Relaxed surfaces of MgHfW3O12 (P213)

Miller indices refer to the conventional cell with roughly a = 10.9 Å. A slab's termination, or an adsorbate's site, needn't be the most stable one. Unless it was free, the lattice is the bulk crystal's, which may come from another functional.

A (110) slab (8 Hf, 8 Mg, 96 O and 24 W atoms), relaxed in r2SCAN with the first 86 atoms held:
136
Lattice="10.9375 0 0 0 15.468 0 0 0 33.2084" pbc="T T F"
O 4.943 6.196 11.72
O 10.713 2.542 11.779
O 5.211 0.925 11.957
O 5.995 13.612 12.038
Mg 9.168 3.867 12.211
W 6.779 9.512 12.202
W 10.652 12.251 12.211
O 2.556 1.99 12.391
O 7.418 4.967 12.471
O 8.988 12.706 12.476
W 5.754 5.232 12.927
O 8.207 2.209 13.029
O 3.068 7.947 13.045
O 6.644 11.048 13.018
O 4.9 3.648 13.104
O 7.267 8.264 13.412
Hf 4.204 1.788 13.576
Mg 7.238 12.966 13.576
O 0.569 12.073 13.796
O 7.869 14.937 13.789
O 9.762 4.425 14.129
O 3.67 15.304 14.106
W 7.697 1.128 14.301
O 5.727 6.115 14.501
O 5.96 1.454 14.666
W 3.24 8.458 14.704
O 5.694 13.399 14.902
O 4.978 8.823 15.031
O 2.245 9.943 14.981
O 3.223 2.462 15.234
O 8.199 12.148 15.234
Hf 6.733 7.734 15.364
W 4.159 14.094 15.354
O 2.913 12.786 15.453
O 8.382 6.549 15.566
W 9.628 5.241 15.666
Hf 1.264 11.601 15.655
O 8.692 1.405 15.786
O 2.731 7.187 15.786
O 7.714 9.392 16.039
O 10.447 10.512 15.989
O 0.225 5.936 16.118
W 8.709 10.877 16.315
O 0.491 2.413 16.354
O 0.258 13.22 16.518
W 2.229 2.739 16.719
O 9.139 4.032 16.914
O 4.294 14.91 16.891
O 2.4 4.398 17.231
O 6.038 7.262 17.224
Hf 9.673 2.079 17.443
Mg 1.769 6.369 17.443
O 1.799 11.071 17.608
O 10.369 0.219 17.916
O 2.738 1.658 17.991
O 1.175 8.287 18.001
O 8.537 11.388 17.974
W 0.285 14.103 18.093
O 3.52 6.629 18.543
O 1.949 14.368 18.548
O 8.024 1.877 18.629
Mg 3.7 0 18.808
W 5.183 7.084 18.808
W 1.31 9.823 18.817
O 0.526 5.723 18.982
O 10.679 2.942 19.062
O 5.244 1.325 19.241
O 10.412 13.139 19.3
O 10.713 10.276 19.513
O 4.943 13.93 19.454
O 5.211 8.659 19.691
O 5.995 5.878 19.772
W 6.779 1.778 19.936
W 10.652 4.517 19.945
Mg 9.168 11.601 19.945
O 2.556 9.724 20.125
O 8.988 4.972 20.21
O 7.418 12.701 20.205
W 5.754 12.966 20.661
O 3.068 0.213 20.779
O 6.644 3.314 20.752
O 8.207 9.943 20.763
O 4.9 11.382 20.838
O 7.267 0.53 21.146
Mg 7.238 5.232 21.31
Hf 4.204 9.522 21.31
O 2.654 10.327 7.392
O 0.383 5.695 8.45
O 0.058 10.001 8.712
W 1.866 10.541 8.888
O 1.885 12.281 9.304
O 6.347 15.09 9.629
Mg 1.845 14.202 10.013
O 1.324 0.771 10.073
W 0.648 5.763 10.136
O 2.639 9.48 10.104
O 1.581 3.809 10.198
Hf 9.99 9.233 10.203
O 10.684 7.533 10.443
O 3.67 14.384 10.445
O 2.225 6.49 10.604
O 8.07 9.505 10.885
W 5.316 14.85 10.982
W 1.334 2.256 11.064
O 10.265 5.029 11.118
Mg 3.54 7.852 11.116
O 0.468 13.524 11.285
O 5.242 9.056 11.507
O 10.745 10.594 11.453
O 0.597 4.255 21.533
O 7.723 7.16 21.603
O 9.73 12.295 21.783
W 7.627 8.883 22.058
O 10.64 15.036 22.117
O 3.443 7.848 22.241
O 5.744 13.873 22.218
O 5.825 9.295 22.417
W 3.192 0.499 22.507
O 5.257 5.561 22.453
O 8.11 4.381 22.941
W 9.913 13.656 22.912
Hf 6.847 0.016 23.004
O 2.2 2.025 23.005
O 4.91 0.808 23.061
W 3.931 6.372 23.24
Hf 1.257 3.676 23.265
O 2.66 14.578 23.32
O 8.569 9.14 23.463
O 2.524 5.148 23.572
O 8.196 14.235 23.555
O 7.797 1.652 23.831
W 8.613 3.253 24.174
O 10.497 3.306 24.198
O 10.908 13.187 24.234
O 4.492 6.916 24.747
O 8.041 3.821 25.668

A (110) slab (12 Hf, 12 Mg, 144 O and 36 W atoms), relaxed in r2SCAN with the first 86 atoms held:
204
Lattice="10.9375 0 0 0 15.468 0 0 0 40.9424" pbc="T T F"
W 9.628 5.241 15.666
Hf 1.264 11.601 15.655
O 8.692 1.405 15.786
O 2.731 7.187 15.786
O 7.714 9.392 16.039
O 10.447 10.512 15.989
O 0.225 5.936 16.118
W 8.709 10.877 16.315
O 0.491 2.413 16.354
O 0.258 13.22 16.518
W 2.229 2.739 16.719
O 9.139 4.032 16.914
O 4.294 14.91 16.891
O 2.4 4.398 17.231
O 6.038 7.262 17.224
Hf 9.673 2.079 17.443
Mg 1.769 6.369 17.443
O 1.799 11.071 17.608
O 10.369 0.219 17.916
O 2.738 1.658 17.991
O 1.175 8.287 18.001
O 8.537 11.388 17.974
W 0.285 14.103 18.093
O 3.52 6.629 18.543
O 1.949 14.368 18.548
O 8.024 1.877 18.629
Mg 3.7 0 18.808
W 5.183 7.084 18.808
W 1.31 9.823 18.817
O 0.526 5.723 18.982
O 10.679 2.942 19.062
O 5.244 1.325 19.241
O 10.412 13.139 19.3
O 10.713 10.276 19.513
O 4.943 13.93 19.454
O 5.211 8.659 19.691
O 5.995 5.878 19.772
W 6.779 1.778 19.936
W 10.652 4.517 19.945
Mg 9.168 11.601 19.945
O 2.556 9.724 20.125
O 8.988 4.972 20.21
O 7.418 12.701 20.205
W 5.754 12.966 20.661
O 3.068 0.213 20.779
O 6.644 3.314 20.752
O 8.207 9.943 20.763
O 4.9 11.382 20.838
O 7.267 0.53 21.146
Mg 7.238 5.232 21.31
Hf 4.204 9.522 21.31
O 0.569 4.339 21.53
O 7.869 7.203 21.523
O 3.67 7.57 21.84
O 9.762 12.159 21.863
W 7.697 8.862 22.035
O 5.727 13.849 22.235
W 3.24 0.724 22.438
O 5.96 9.188 22.4
O 5.694 5.665 22.636
O 2.245 2.209 22.715
O 4.978 1.089 22.765
O 8.199 4.414 22.968
O 3.223 10.196 22.968
Hf 6.733 0 23.098
W 4.159 6.36 23.088
O 2.913 5.052 23.187
O 8.382 14.283 23.3
Hf 1.264 3.867 23.389
W 9.628 12.975 23.4
O 8.692 9.139 23.52
O 2.731 14.921 23.52
O 10.447 2.778 23.723
O 7.714 1.658 23.773
O 0.225 13.67 23.852
W 8.709 3.143 24.049
O 0.491 10.147 24.088
O 0.258 5.486 24.252
W 2.229 10.473 24.453
O 4.294 7.176 24.625
O 9.139 11.766 24.648
O 2.4 12.132 24.965
O 6.038 14.996 24.958
Hf 9.673 9.813 25.177
Mg 1.769 14.103 25.177
O 1.799 3.337 25.342
O 2.704 10.231 7.421
O 0.306 5.607 8.534
O 0.114 9.953 8.776
W 1.927 10.463 8.92
O 1.989 12.2 9.35
O 6.17 15.126 9.574
O 1.373 0.631 10.07
O 2.65 9.369 10.134
Mg 1.867 14.095 10.061
O 1.472 3.654 10.179
W 0.634 5.667 10.211
Hf 10.102 9.168 10.296
O 2.256 6.324 10.634
O 10.743 7.441 10.551
O 3.652 14.309 10.676
O 8.139 9.35 10.75
W 5.312 14.858 11.033
W 1.266 2.114 11.059
Mg 3.553 7.737 11.115
O 0.401 13.453 11.242
O 10.322 4.906 11.257
O 5.266 8.971 11.383
O 5.01 6.226 11.62
O 10.775 10.526 11.603
O 10.635 2.221 11.816
O 5.228 0.966 11.999
W 6.821 9.412 12.046
O 6.151 13.632 11.988
Mg 9.236 3.716 12.332
O 7.417 4.803 12.3
W 10.64 12.227 12.275
O 2.512 2.012 12.377
O 8.971 12.6 12.511
W 5.79 5.21 12.812
O 6.718 10.982 12.786
O 8.165 2.155 13.04
O 3.019 7.938 13.044
O 4.849 3.696 13.074
O 7.26 8.277 13.369
Hf 4.19 1.791 13.513
Mg 7.183 12.954 13.543
O 0.561 12.226 13.841
O 7.87 14.89 13.868
O 9.779 4.42 14.133
O 3.627 15.313 14.116
W 7.661 1.09 14.331
O 5.846 6.105 14.39
O 5.929 1.435 14.692
W 3.225 8.455 14.699
O 5.653 13.378 14.873
O 4.968 8.798 15.006
O 2.231 9.946 14.956
O 3.215 2.463 15.236
O 8.169 12.117 15.212
W 4.137 14.106 15.348
Hf 6.733 7.722 15.35
O 2.896 12.788 15.459
O 8.398 6.565 15.56
O 8.535 3.642 25.707
O 10.271 7.94 25.655
O 2.742 9.402 25.732
O 1.229 0.542 25.776
W 0.233 6.367 25.838
O 3.526 14.288 26.27
O 1.875 6.692 26.359
O 8.022 9.796 26.361
W 5.192 14.726 26.521
W 1.345 2.094 26.581
Mg 3.659 7.718 26.584
O 0.448 13.463 26.721
O 5.316 8.975 26.842
O 10.728 10.667 26.768
O 10.35 5.357 26.979
O 10.747 2.533 27.261
O 4.717 6.089 27.265
O 5.993 13.439 27.36
O 5.196 0.774 27.538
W 6.761 9.548 27.614
W 10.642 12.208 27.67
Mg 9.095 3.793 27.765
O 2.591 1.976 27.898
O 7.141 4.768 27.882
O 8.979 12.567 28.021
O 8.191 2.108 28.425
W 5.569 5.177 28.49
O 6.451 11.016 28.501
O 3.382 8.236 28.645
O 7.349 8.308 28.81
O 4.616 3.675 28.917
Hf 4.294 1.689 29.055
Mg 7.048 12.954 29.078
O 0.668 11.95 29.224
O 7.666 14.819 29.246
O 9.568 4.568 29.532
W 7.673 1.058 29.753
O 10.493 7.308 29.796
O 5.776 6.243 29.925
O 3.418 0.183 30.125
O 5.176 13.331 30.116
O 5.913 1.514 30.189
W 3.372 8.374 30.388
W 9.851 5.927 30.651
Hf 6.945 7.809 30.695
O 7.978 12.175 30.718
O 2.305 9.842 30.892
O 2.751 6.935 31.032
O 5.071 8.601 31.042
Hf 1.267 11.465 31
W 3.921 14.135 31.031
O 8.708 1.252 31.103
O 8.183 6.511 31.389
O 2.487 12.96 31.362
O 7.915 9.422 31.524
O 0.004 5.469 31.898
W 8.604 11.062 31.908
O 10.486 11.175 31.904
O 4.581 14.585 32.528
O 8.027 11.541 33.432

A (210) slab (12 Hf, 12 Mg, 144 O and 36 W atoms), relaxed in r2SCAN with the first 118 atoms held:
204
Lattice="10.9375 0 0 0 24.4571 0 0 0 32.079" pbc="T T F"
Hf 4.204 6.588 11.714
O 5.694 2.509 11.751
Hf 1.264 0.565 11.897
O 4.9 8.501 11.854
Mg 1.769 19.493 11.939
O 10.447 23.884 11.87
O 5.244 14.14 12.05
O 6.038 20.41 12.013
O 2.913 1.754 12.081
W 7.697 5.732 12.192
W 5.754 10.06 12.186
W 8.709 24.127 12.295
W 4.159 3.026 12.4
O 10.679 15.731 12.391
O 5.96 5.927 12.641
W 6.779 14.35 12.852
O 9.762 8.914 13.072
O 3.52 19.392 13.065
O 1.175 21.136 13.075
O 0.258 1.828 13.228
O 3.068 12.598 13.157
O 0.526 18.395 13.194
O 3.223 6.703 13.499
W 5.183 19.741 13.46
O 7.267 12.783 13.605
O 1.799 23.903 13.582
O 8.692 5.525 13.688
W 10.652 16.945 13.727
O 5.727 10.4 13.959
O 5.995 18.291 13.993
O 8.537 24.087 14.03
O 4.294 3.314 14.116
O 6.644 15.549 14.113
O 8.988 17.293 14.123
W 1.31 22.336 14.335
O 0.491 6.302 14.546
W 9.628 9.203 14.788
O 5.211 20.955 14.796
W 3.24 12.559 14.893
W 0.285 2.168 15.001
W 2.229 6.496 14.996
O 8.382 10.475 15.107
O 10.713 22.545 15.138
O 0.569 16.276 15.174
Mg 7.238 17.192 15.248
O 10.369 3.727 15.334
Hf 6.733 11.663 15.29
O 4.978 12.802 15.318
O 0.225 9.719 15.436
O 1.949 2.276 15.517
Hf 9.673 5.641 15.474
O 2.731 11.011 15.517
O 2.556 21.828 15.544
O 9.139 7.661 15.589
O 2.245 13.88 15.625
O 10.412 0.872 15.841
O 2.738 5.068 15.86
O 2.4 7.908 16.006
Mg 9.168 23.666 15.967
Mg 3.7 3.237 16.112
O 7.869 18.995 16.073
O 4.943 1.574 16.238
O 8.207 21.835 16.219
O 8.024 5.074 16.535
O 7.714 13.022 16.454
O 3.67 19.242 16.49
O 7.418 0.17 16.562
O 8.199 15.892 16.562
O 5.694 17.184 16.643
Hf 4.204 21.262 16.605
O 4.9 23.175 16.745
Mg 1.769 9.711 16.831
O 10.447 14.101 16.761
Hf 1.264 15.24 16.789
O 5.244 4.357 16.941
O 6.038 10.627 16.905
O 2.913 16.428 16.972
W 5.754 0.277 17.078
W 7.697 20.407 17.083
W 8.709 14.344 17.186
O 10.679 5.948 17.283
W 4.159 17.7 17.291
O 5.96 20.601 17.533
W 6.779 4.567 17.744
O 3.068 2.816 18.049
O 3.52 9.609 17.956
O 1.175 11.354 17.966
O 9.762 23.589 17.963
O 0.526 8.612 18.086
O 0.258 16.503 18.12
W 5.183 9.958 18.352
O 3.223 21.377 18.391
O 7.267 3 18.497
O 1.799 14.12 18.474
W 10.652 7.162 18.619
O 8.692 20.2 18.58
O 5.727 0.617 18.851
O 5.995 8.508 18.885
O 8.537 14.304 18.922
O 6.644 5.766 19.004
O 8.988 7.511 19.014
O 4.294 17.988 19.007
W 1.31 12.553 19.227
O 0.491 20.976 19.438
O 5.211 11.172 19.688
W 9.628 23.877 19.679
W 3.24 2.776 19.784
W 0.285 16.843 19.893
W 2.229 21.17 19.887
O 8.382 0.692 19.998
O 10.713 12.763 20.029
O 0.569 6.493 20.065
Mg 7.238 7.409 20.14
Hf 6.733 1.88 20.181
O 4.978 3.019 20.209
O 10.369 18.402 20.225
O 0.225 24.394 20.328
Hf 9.673 20.315 20.365
O 1.285 7.662 8.012
O 10.025 18.875 8.09
O 0.249 3.539 8.213
O 0.311 11.819 8.155
O 2.547 22.323 8.315
O 3.111 16.718 8.529
O 8.755 2.366 9.318
W 10.462 2.92 9.638
W 1.38 8.137 9.648
O 1.584 9.885 9.701
O 0.482 16.032 9.65
W 9.438 18.873 9.684
O 7.972 20.116 9.753
O 5.082 22.172 9.793
W 0.358 11.839 9.862
W 3.182 22.284 9.889
W 2.274 16.386 9.986
O 8.973 17.172 10.134
O 10.293 13.449 10.227
O 0.558 1.509 10.337
O 10.743 7.848 10.414
O 2.84 7.183 10.481
O 1.936 12.356 10.539
Hf 6.738 21.399 10.51
Mg 7.406 2.588 10.648
O 10.14 10.686 10.632
Hf 9.849 15.277 10.621
O 10.724 19.44 10.723
O 2.642 20.814 10.655
O 3.002 14.973 10.774
O 2.488 23.677 10.825
O 10.425 4.159 10.854
O 7.633 4.43 11.031
O 2.357 17.819 11.044
Mg 9.291 9.018 11.144
Mg 3.564 13.127 11.292
O 8.137 7.19 11.361
O 4.949 11.368 11.352
O 7.693 22.849 11.432
O 3.762 4.565 11.548
O 7.396 9.892 11.608
O 8.034 14.85 11.648
O 8.182 1.25 11.825
O 2.713 1.196 20.254
O 2.565 12.053 20.431
O 1.928 17.011 20.471
O 9.231 22.337 20.531
O 2.224 4.054 20.647
O 10.418 15.534 20.727
O 2.669 19.713 20.718
Mg 9.033 13.776 20.787
Mg 3.822 17.885 20.935
O 7.826 9.083 21.035
O 2.164 22.473 21.048
O 4.957 22.744 21.224
O 7.957 3.225 21.254
O 8.471 11.93 21.305
O 8.111 6.089 21.424
O 5.256 7.463 21.356
O 4.671 16.217 21.447
Mg 1.937 24.315 21.431
Hf 4.38 11.625 21.458
O 7.405 14.547 21.54
Hf 1.269 5.503 21.569
O 8.309 19.72 21.598
O 6.027 0.937 21.742
O 5.275 19.055 21.665
O 3.504 9.731 21.945
O 4.825 13.454 21.852
W 7.743 10.516 22.093
W 8.651 4.619 22.19
W 5.827 15.064 22.217
O 10.55 4.731 22.286
O 2.503 6.787 22.326
W 3.969 8.03 22.395
O 5.951 10.87 22.429
O 7.053 17.018 22.378
W 6.849 18.766 22.431
W 4.993 23.983 22.441
O 3.287 0.079 22.761
O 8.579 10.184 23.55
O 8.016 4.579 23.764
O 5.78 15.084 23.924
O 5.717 23.364 23.866
O 4.557 8.028 23.988
O 6.754 19.241 24.067

A (100) slab (4 Hf, 4 Mg, 48 O and 12 W atoms), relaxed in r2SCAN with the first 26 atoms held:
68
Lattice="10.9375 0 0 0 10.9375 0 0 0 26.9156" pbc="T T F"
O 8.537 0.225 11.249
O 7.714 8.382 11.292
O 7.418 2.731 11.899
W 5.754 3.24 12.033
Hf 6.733 6.733 11.988
Mg 9.168 1.769 12.493
O 5.727 4.978 12.522
O 2.731 6.644 12.673
O 8.382 6.038 12.969
W 1.31 10.652 12.952
O 10.713 0.526 13.124
O 4.9 2.245 13.279
O 9.762 3.52 13.454
O 1.175 8.988 13.461
O 6.038 7.714 13.637
O 0.225 5.995 13.792
O 2.556 0.569 13.947
W 9.628 5.183 13.964
O 8.207 1.175 14.243
Mg 1.769 7.238 14.423
O 5.211 10.447 14.393
Hf 4.204 1.264 14.928
W 5.183 8.709 14.882
O 3.52 8.199 15.017
O 3.223 2.913 15.623
O 2.4 5.694 15.666
O 0.709 1.475 6.401
O 6.597 6.983 7.279
W 1.501 1.135 7.872
O 5.106 4.645 8.035
O 2.167 10.334 7.986
O 2.603 2.451 8.361
W 5.719 6.243 8.547
O 7.521 9.973 8.925
O 4.277 7.205 8.977
Mg 3.803 3.746 9.13
O 0.324 0.756 9.178
Hf 1.156 9.669 9.593
O 10.197 9.164 9.794
O 6.762 6.029 10.08
O 2.016 8.016 10.272
W 8.481 9.686 10.298
O 3.15 5.175 10.372
O 4.957 2.956 10.499
W 3.259 6.833 10.998
O 1.809 10.652 11.219
O 4.879 7.486 11.406
O 6.058 2.017 15.51
O 9.128 5.184 15.697
W 7.678 1.365 15.918
O 5.98 8.425 16.417
O 7.788 10.644 16.544
O 8.922 2.547 16.643
W 2.457 4.217 16.618
O 4.175 0.561 16.836
O 0.74 3.695 17.122
Hf 9.782 4.2 17.323
O 10.614 6.225 17.737
Mg 7.135 9.215 17.786
O 6.66 1.736 17.938
O 3.417 4.505 17.991
W 5.219 0.775 18.368
O 8.335 7.92 18.555
O 8.771 4.865 18.929
O 5.831 10.114 18.881
W 9.436 6.604 19.044
O 4.341 1.514 19.636
O 10.229 6.943 20.515
